Relaxed structures: Fm-3m BaTe(100) on Cmcm Ta3N5(001)

4 cells of BaTe(100) on 5 of Ta3N5(001), with [01-1] along [010]; the film is strained by +3.1% and −2.5% in the plane and +0.2% along its normal. The learned potential PET-MAD placed the film on the substrate, for up to three pairs of terminations. DFT then relaxed up to 6 Å on each side of the interface, with the rest of the substrate held and the rest of the film rigid, and the same atoms of each slab alone.

The interface (24 Ba, 125 N, 75 Ta and 24 Te atoms), relaxed in r2SCAN+rVV10:
248
Lattice="0 10.2404 0 -9.6851 5.1202 0 0 0 57.6" pbc="T T F"
N -1.94 2.02 6.625
N -7.751 7.14 6.625
N -3.877 7.14 6.625
N -0.003 7.14 6.625
N -5.814 12.26 6.625
Ta -0.003 1.461 6.891
Ta -5.814 6.581 6.891
Ta -1.94 6.581 6.891
Ta -7.751 11.702 6.891
Ta -3.877 11.702 6.891
N -5.813 4.817 7.348
N -1.939 4.817 7.348
N -7.75 9.937 7.348
N -3.876 9.937 7.348
N -0.002 9.937 7.348
Ta -5.812 3.241 8.451
Ta -1.938 3.241 8.451
Ta -7.749 8.361 8.451
Ta -3.875 8.361 8.451
Ta -0.001 8.361 8.451
N -3.875 2.507 8.56
N -0.001 2.507 8.56
N -5.812 7.627 8.56
N -1.938 7.627 8.56
N -7.749 12.748 8.56
N -5.809 4.658 9.958
N -1.935 4.658 9.958
N -7.747 9.778 9.958
N -3.873 9.778 9.958
N -9.684 14.898 9.958
N -1.938 1.987 10.362
N -7.749 7.107 10.362
N -3.875 7.107 10.362
N -0.001 7.107 10.362
N -5.812 12.227 10.362
Ta -9.683 6.501 10.56
Ta -5.809 6.501 10.56
Ta -1.935 6.501 10.56
Ta -7.745 11.621 10.56
Ta -3.872 11.621 10.56
Ta -5.811 3.752 11.772
Ta -1.937 3.752 11.772
Ta -7.748 8.872 11.772
Ta -3.874 8.872 11.772
Ta 0 8.872 11.772
N -3.874 3.158 11.912
N 0 3.158 11.912
N -5.811 8.278 11.912
N -1.937 8.278 11.912
N -7.748 13.398 11.912
N 0 0.482 12.38
N -5.811 5.602 12.38
N -1.937 5.602 12.38
N -7.748 10.722 12.38
N -3.874 10.722 12.38
Ta 0 2.016 13.724
N -1.937 2.694 13.724
Ta -5.811 7.137 13.724
Ta -1.937 7.136 13.724
N -7.748 7.814 13.724
N -3.874 7.814 13.724
N 0 7.814 13.724
Ta -7.748 12.257 13.724
Ta -3.874 12.257 13.724
N -5.811 12.934 13.724
N 0 0.482 15.068
N -5.811 5.602 15.068
N -1.937 5.602 15.068
N -7.748 10.722 15.068
N -3.874 10.722 15.068
N -3.874 3.158 15.535
N 0 3.158 15.535
N -5.811 8.278 15.535
N -1.937 8.278 15.535
N -7.748 13.398 15.535
Ta -5.811 3.752 15.675
Ta -1.937 3.752 15.675
Ta -7.748 8.872 15.675
Ta -3.874 8.872 15.675
Ta 0 8.872 15.675
Ta 0 1.369 16.908
Ta -5.811 6.489 16.908
Ta -1.937 6.489 16.908
Ta -7.748 11.609 16.908
Ta -3.874 11.609 16.908
N -1.937 1.963 17.048
N -7.748 7.083 17.048
N -3.874 7.083 17.048
N 0 7.083 17.048
N -5.811 12.203 17.048
N -5.811 4.639 17.516
N -1.937 4.639 17.516
N -7.748 9.759 17.516
N -3.874 9.759 17.516
N 0 9.759 17.516
N -3.874 2.426 18.86
N 0 2.426 18.86
Ta -5.811 3.104 18.86
Ta -1.937 3.104 18.86
N -5.811 7.547 18.86
N -1.937 7.547 18.86
Ta -7.748 8.224 18.86
Ta -3.874 8.224 18.86
Ta 0 8.224 18.86
N -7.748 12.667 18.86
N -5.811 4.639 20.204
N -1.937 4.639 20.204
N -7.748 9.759 20.204
N -3.874 9.759 20.204
N 0 9.759 20.204
N -1.937 1.963 20.671
N -7.748 7.083 20.671
N -3.874 7.083 20.671
N 0 7.083 20.671
N -5.811 12.203 20.671
Ta 0 1.369 20.811
Ta -5.811 6.489 20.811
Ta -1.937 6.489 20.811
Ta -7.748 11.609 20.811
Ta -3.874 11.609 20.811
Ta -5.811 3.752 22.044
Ta -1.937 3.752 22.044
Ta -7.748 8.872 22.044
Ta -3.874 8.872 22.044
Ta 0 8.872 22.044
N -3.874 3.158 22.184
N 0 3.158 22.184
N -5.811 8.278 22.184
N -1.937 8.278 22.184
N -7.748 13.398 22.184
N 0 0.482 22.652
N -5.811 5.602 22.652
N -1.937 5.602 22.652
N -7.748 10.722 22.652
N -3.874 10.722 22.652
Ta 0 2.016 23.996
N -1.937 2.694 23.996
Ta -5.811 7.137 23.996
Ta -1.937 7.136 23.996
N -7.748 7.814 23.996
N -3.874 7.814 23.996
N 0 7.814 23.996
Ta -7.748 12.257 23.996
Ta -3.874 12.257 23.996
N -5.811 12.934 23.996
N 0 0.482 25.34
N -5.811 5.602 25.34
N -1.937 5.602 25.34
N -7.748 10.722 25.34
N -3.874 10.722 25.34
N -3.874 3.158 25.807
N 0 3.158 25.807
N -5.811 8.278 25.807
N -1.937 8.278 25.807
N -7.748 13.398 25.807
Ta -5.811 3.752 25.947
Ta -1.937 3.752 25.947
Ta -7.748 8.872 25.947
Ta -3.874 8.872 25.947
Ta 0 8.872 25.947
Ta -1.937 6.586 27.096
Ta 0 1.395 27.166
Ta -5.821 6.455 27.169
N -3.91 7.076 27.24
Ta -7.738 11.576 27.169
Ta -3.874 11.636 27.166
N -9.649 12.196 27.24
N -7.767 7.077 27.328
N -5.792 12.197 27.328
N -1.937 2.092 27.387
N -5.819 4.605 27.803
N -7.74 9.725 27.803
N -3.858 9.785 27.765
N -0.016 9.785 27.765
N -1.937 4.828 28.09
N -1.937 7.837 28.801
N -5.786 7.484 29.101
Ta -3.858 8.267 29.11
Ta -0.015 8.266 29.11
N -7.773 12.604 29.101
N -3.929 2.268 29.249
N -9.629 7.389 29.249
Ta -7.71 8.153 29.252
Ta -5.849 13.272 29.253
Ta -1.937 2.802 29.483
Ta -1.937 5.828 29.927
N -3.604 6.679 30.487
N -0.27 6.68 30.488
N -5.823 4.513 30.558
N -4.062 9.532 30.624
N -7.737 9.633 30.558
N -9.495 14.653 30.624
N -1.937 4.17 30.838
Ta -5.612 6.307 30.795
Ta -7.947 11.427 30.796
N -1.937 1.412 30.937
Ta -9.518 6.223 30.955
N -7.564 6.898 30.978
Ta -4.04 11.343 30.955
N -5.995 12.018 30.977
Ba -1.936 8.657 32.427
Ba -6.62 3.647 33.211
Ba -6.939 8.767 33.212
Ba -1.937 3.677 33.381
Te -4.588 6.352 33.512
Te -8.971 11.471 33.512
Te -9.395 6.176 33.729
Te -4.165 11.296 33.729
Te -6.739 3.721 36.914
Te -1.936 3.758 36.949
Te -6.819 8.841 36.914
Ba -4.372 6.324 36.999
Te -1.936 8.81 36.969
Ba -9.185 11.444 36.999
Ba -9.216 6.244 37.072
Ba -4.341 11.364 37.072
Ba -6.779 3.723 40.484
Ba -1.936 3.723 40.484
Te -9.2 6.283 40.484
Te -4.358 6.283 40.484
Ba -6.779 8.844 40.484
Ba -1.936 8.844 40.484
Te -9.2 11.404 40.484
Te -4.358 11.404 40.484
Te -6.779 3.723 44
Te -1.936 3.723 44
Ba -9.2 6.283 44
Ba -4.358 6.283 44
Te -6.779 8.844 44
Te -1.936 8.844 44
Ba -9.2 11.404 44
Ba -4.358 11.404 44
Ba -6.772 3.729 47.518
Ba -1.93 3.729 47.518
Te -9.197 6.289 47.497
Te -4.354 6.289 47.497
Ba -6.772 8.849 47.518
Ba -1.93 8.849 47.518
Te -9.197 11.409 47.497
Te -4.354 11.409 47.497
Ba -9.193 6.286 50.913
Ba -4.351 6.286 50.913
Ba -9.193 11.406 50.913
Ba -4.351 11.406 50.913
Te -6.774 3.728 50.992
Te -1.931 3.728 50.992
Te -6.774 8.848 50.992
Te -1.931 8.848 50.992

The strained slab of Fm-3m BaTe(100) alone (24 Ba and 24 Te atoms), relaxed in r2SCAN+rVV10:
48
Lattice="0 10.2404 0 -9.6851 5.1202 0 0 0 30.72" pbc="T T F"
Te -9.196 6.277 6.609
Te -4.354 6.277 6.607
Te -9.196 11.396 6.607
Te -4.354 11.397 6.609
Ba -6.772 3.716 6.688
Ba -1.93 3.714 6.686
Ba -6.773 8.836 6.688
Ba -1.93 8.835 6.687
Te -6.778 3.716 10.105
Te -1.936 3.717 10.105
Ba -9.2 6.274 10.083
Ba -4.356 6.274 10.084
Te -6.779 8.836 10.105
Te -1.936 8.835 10.105
Ba -9.198 11.395 10.084
Ba -4.354 11.394 10.083
Ba -6.781 3.711 13.605
Ba -1.939 3.711 13.605
Te -9.202 6.272 13.605
Te -4.36 6.271 13.605
Ba -6.781 8.832 13.605
Ba -1.939 8.832 13.605
Te -9.202 11.392 13.605
Te -4.36 11.392 13.605
Te -6.781 3.711 17.121
Te -1.939 3.711 17.121
Ba -9.202 6.272 17.121
Ba -4.36 6.271 17.121
Te -6.781 8.832 17.121
Te -1.939 8.832 17.121
Ba -9.202 11.392 17.121
Ba -4.36 11.392 17.121
Ba -6.774 3.717 20.639
Ba -1.932 3.717 20.639
Te -9.199 6.277 20.617
Te -4.357 6.277 20.617
Ba -6.774 8.837 20.639
Ba -1.932 8.837 20.639
Te -9.199 11.397 20.617
Te -4.357 11.397 20.617
Ba -9.195 6.274 24.034
Ba -4.353 6.274 24.034
Ba -9.195 11.395 24.034
Ba -4.353 11.395 24.034
Te -6.776 3.716 24.113
Te -1.934 3.716 24.113
Te -6.776 8.836 24.113
Te -1.934 8.836 24.113
